Relaxed structures: C2/m Al2O3(100) on F-43m CuBr(100)

2 cells of Al2O3(100) on 2 of CuBr(100), with [010] along [001]; the film is strained by +0.2% and −3.1% in the plane and +1.4% along its normal. The learned potential PET-MAD placed the film on the substrate, for up to three pairs of terminations. DFT then relaxed up to 6 Å on each side of the interface, with the rest of the substrate held and the rest of the film rigid, and the same atoms of each slab alone.

The interface (32 Al, 16 Br, 16 Cu and 48 O atoms), relaxed in r2SCAN+rVV10:
112
Lattice="3.9765 3.9765 0 -3.9765 3.9765 0 0 0 57.6" pbc="T T F"
Br -1.724 3.981 6.926
Br 1.783 3.982 6.939
Cu -3.946 3.954 7.414
Cu 1.966 1.979 8.302
Cu 1.96 5.986 8.305
Br -0.011 1.989 9.844
Br -0.012 5.964 9.847
Cu 0 0 11.243
Cu 0 3.977 11.243
Br -1.988 3.977 12.649
Br 1.988 3.976 12.649
Cu -1.988 1.988 14.054
Cu 1.988 1.988 14.054
Br 0 1.988 15.46
Br 0 5.965 15.46
Cu 0 0 16.866
Cu 0 3.977 16.866
Br -1.988 3.977 18.272
Br 1.988 3.976 18.272
Cu -1.988 1.988 19.678
Cu 1.988 1.988 19.678
Br 0 1.988 21.084
Br 0 5.965 21.084
Cu 0.001 0.019 22.487
Cu -0.002 3.994 22.49
Br -1.989 3.86 23.875
Br 1.988 3.864 23.873
Cu -1.767 5.713 25.364
Cu 1.775 5.703 25.383
Br 0.005 2.019 26.571
Cu -0.021 4.286 26.765
Br 0.001 6.543 26.762
O -1.87 2.045 29.43
O 0.114 4.053 29.381
O -0.123 0.298 29.483
O 1.865 2.301 29.458
Al -0.003 2.163 29.639
Al 1.992 4.163 29.688
Al -2.974 3.154 30.283
Al -0.993 5.154 30.271
O -1.964 4.141 31.321
O 0.017 6.122 31.326
O -0.026 2.203 31.481
O 1.954 4.185 31.501
Al -0.99 1.179 32.495
Al 0.991 3.159 32.505
Al -2.036 4.206 33.206
Al -0.05 6.194 33.208
O -3.872 4.054 33.285
O -1.885 6.041 33.293
O -2.079 2.261 33.404
O -0.093 4.248 33.409
O -1.926 4.097 35.176
O 0.062 6.085 35.176
O -0.121 2.285 35.309
O 1.867 4.274 35.309
Al -1.963 2.139 35.357
Al 0.026 4.127 35.357
Al 0.971 1.188 36.127
Al 2.96 3.176 36.127
O 0.014 0.157 37.15
O 2.003 2.145 37.15
O -2.049 2.233 37.22
O -0.061 4.222 37.22
Al -1.019 3.192 38.243
Al 0.969 5.18 38.243
Al -0.073 0.25 39.014
Al 1.915 2.238 39.014
O 0.074 2.092 39.06
O 2.062 4.081 39.06
O -2.096 4.261 39.195
O -0.108 6.249 39.195
O 0.046 0.137 40.959
O 2.034 2.125 40.959
O -2.125 2.301 41.092
Al -1.979 4.143 41.14
O -0.137 4.29 41.092
Al 0.009 6.132 41.14
Al -1.033 1.204 41.911
Al 0.955 3.193 41.911
O -0.002 2.162 42.933
O 1.987 4.15 42.933
O -2.065 4.238 43.004
O -0.077 6.226 43.004
Al -3.024 3.208 44.027
Al -1.035 5.196 44.027
O -1.931 2.108 44.843
Al -0.09 2.254 44.797
O 0.058 4.097 44.843
Al 1.899 4.242 44.797
O -0.124 0.3 44.978
O 1.864 2.289 44.978
O 0.029 2.136 46.737
O 2.017 4.124 46.737
O -2.156 4.32 46.843
O -0.168 6.309 46.843
Al -0.014 0.19 46.944
Al 1.974 2.178 46.944
Al -1.059 3.224 47.636
Al 0.929 5.212 47.636
O -2.026 2.203 48.644
O -0.038 4.191 48.644
O -0.077 0.254 48.83
O 1.911 2.243 48.83
Al 0.928 1.237 49.884
Al 2.916 3.225 49.884
Al -2.048 2.223 50.465
Al -0.059 4.211 50.465
O -0.187 2.349 50.733
O -1.927 4.09 50.708
O 1.802 4.338 50.733
O 0.061 6.078 50.708

The strained slab of C2/m Al2O3(100) alone (32 Al and 48 O atoms), relaxed in r2SCAN+rVV10:
80
Lattice="3.9765 3.9765 0 -3.9765 3.9765 0 0 0 34.56" pbc="T T F"
O -0.125 0.286 6.649
O -1.868 2.029 6.622
O 1.863 2.274 6.648
O 0.12 4.017 6.622
Al -0.005 2.155 6.886
Al 1.983 4.143 6.886
Al -2.98 3.141 7.471
Al -0.992 5.129 7.471
O -1.974 4.123 8.522
O 0.014 6.111 8.522
O -0.025 2.175 8.706
O 1.963 4.163 8.706
Al -0.993 1.154 9.714
Al 0.995 3.142 9.714
Al -2.037 4.187 10.409
Al -0.049 6.175 10.409
O -3.871 4.033 10.499
O -1.883 6.021 10.499
O -2.082 2.242 10.61
O -0.093 4.23 10.61
O -1.925 4.079 12.379
O 0.063 6.067 12.379
O -0.12 2.267 12.512
O 1.869 4.256 12.512
Al -1.961 2.121 12.56
Al 0.027 4.109 12.56
Al 0.972 1.17 13.33
Al 2.961 3.159 13.33
O 0.015 0.139 14.352
O 2.004 2.128 14.352
O -2.048 2.216 14.423
O -0.06 4.204 14.423
Al -1.018 3.174 15.447
Al 0.97 5.162 15.447
Al -0.072 0.232 16.217
Al 1.916 2.22 16.217
O 0.075 2.075 16.263
O 2.063 4.063 16.263
O -2.095 4.243 16.398
O -0.107 6.231 16.398
O 0.047 0.119 18.163
O 2.035 2.107 18.163
O -2.124 2.284 18.295
Al -1.978 4.126 18.343
O -0.136 4.272 18.295
Al 0.011 6.114 18.343
Al -1.032 1.187 19.114
Al 0.956 3.175 19.114
O -0.001 2.144 20.136
O 1.988 4.132 20.136
O -2.064 4.22 20.207
O -0.076 6.208 20.207
Al -3.023 3.19 21.23
Al -1.034 5.178 21.23
O -1.93 2.091 22.046
Al -0.089 2.236 22
O 0.059 4.079 22.046
Al 1.9 4.225 22
O -0.123 0.282 22.181
O 1.865 2.271 22.181
O 0.03 2.118 23.94
O 2.018 4.106 23.94
O -2.155 4.303 24.046
O -0.166 6.291 24.046
Al -0.013 0.172 24.148
Al 1.975 2.161 24.148
Al -1.058 3.206 24.838
Al 0.93 5.194 24.838
O -2.025 2.185 25.847
O -0.037 4.173 25.847
O -0.076 0.236 26.033
O 1.912 2.225 26.033
Al 0.929 1.219 27.086
Al 2.917 3.207 27.086
Al -2.047 2.205 27.668
Al -0.058 4.193 27.668
O -0.185 2.332 27.936
O -1.926 4.072 27.911
O 1.803 4.32 27.936
O 0.063 6.061 27.911

The interface (32 Al, 16 Br, 16 Cu and 48 O atoms), relaxed in r2SCAN+rVV10:
112
Lattice="3.9765 3.9765 0 -3.9765 3.9765 0 0 0 60.48" pbc="T T F"
Br 1.957 3.978 6.7
Cu 1.988 2.698 8.614
Cu 1.988 5.256 8.615
Br -0.003 1.989 9.79
Br -0.004 5.969 9.79
Cu -0.002 0.002 11.188
Cu 0.003 3.979 11.185
Br -1.988 3.977 12.607
Br 1.988 3.976 12.607
Cu -1.988 1.988 14.013
Cu 1.988 1.988 14.013
Br 0 1.988 15.419
Br 0 5.965 15.419
Cu 0 0 16.825
Cu 0 3.977 16.825
Br -1.988 3.977 18.231
Br 1.988 3.976 18.231
Cu -1.988 1.988 19.637
Cu 1.988 1.988 19.637
Br 0 1.988 21.042
Br 0 5.965 21.042
Cu 0 0 22.448
Cu 0 3.977 22.448
Br -1.988 3.964 23.84
Br 1.989 4.167 23.839
Cu 2.017 2.127 25.003
Cu -1.985 2.3 25.633
Br 0.14 1.758 26.577
Br -0.12 5.723 26.592
Cu -3.217 3.503 27.8
Cu -0.757 3.461 27.837
Br -1.991 4.375 29.547
O -2.047 2.17 32.497
O -3.795 3.919 32.471
O -0.053 4.164 32.495
O -1.801 5.911 32.473
Al -1.926 4.04 32.719
Al 0.062 6.033 32.738
Al -0.926 1.054 33.325
Al 1.063 3.044 33.325
O 0.081 2.037 34.372
O 2.069 4.025 34.375
O -1.947 4.065 34.546
O 0.041 6.054 34.555
Al -2.913 3.047 35.56
Al -0.928 5.032 35.56
O -1.817 1.949 36.347
Al 0.017 2.102 36.261
O 0.17 3.936 36.347
Al 2.005 4.09 36.262
O -0.026 0.157 36.46
O 1.961 2.144 36.459
O 0.129 1.993 38.231
O 2.117 3.981 38.231
Al -3.884 4.011 38.412
O -2.042 4.157 38.364
Al -1.896 6 38.412
O -0.054 6.146 38.364
Al -0.95 3.06 39.182
Al 1.038 5.049 39.182
O -1.907 2.029 40.205
O 0.081 4.018 40.205
O 0.006 0.129 40.275
O 1.994 2.117 40.275
Al 1.036 1.087 41.298
Al 3.024 3.076 41.298
Al -1.995 2.122 42.069
O -1.848 3.965 42.115
Al -0.007 4.11 42.069
O 0.14 5.953 42.115
O -0.041 2.156 42.25
O 1.947 4.145 42.25
O -1.875 2.009 44.015
O 0.113 3.997 44.015
O -0.07 0.197 44.147
O 1.918 2.185 44.147
Al 0.076 2.039 44.195
Al 2.065 4.027 44.195
Al -2.954 3.076 44.966
Al -0.966 5.065 44.966
O -1.923 4.034 45.988
O 0.065 6.022 45.988
O -0.01 2.133 46.059
O 1.978 4.122 46.059
Al -0.969 1.104 47.082
Al 1.02 3.092 47.082
O -3.852 3.981 47.898
Al -2.011 4.126 47.852
O -1.864 5.969 47.898
Al -0.023 6.115 47.852
O -2.046 2.172 48.033
O -0.057 4.161 48.033
O -1.893 4.008 49.792
O 0.096 5.996 49.792
O -0.101 2.216 49.898
O 1.888 4.204 49.898
Al -1.936 2.062 49.999
Al 0.053 4.051 49.999
Al 0.996 1.12 50.691
Al 2.984 3.108 50.691
O 0.029 0.098 51.699
O 2.017 2.087 51.699
O -1.999 2.126 51.885
O -0.011 4.115 51.885
Al -0.993 3.109 52.939
Al 0.995 5.097 52.939
Al 0.007 0.118 53.52
Al 1.996 2.107 53.52
O 0.128 1.986 53.763
O 2.116 3.974 53.763
O -2.108 4.222 53.788
O -0.12 6.21 53.788
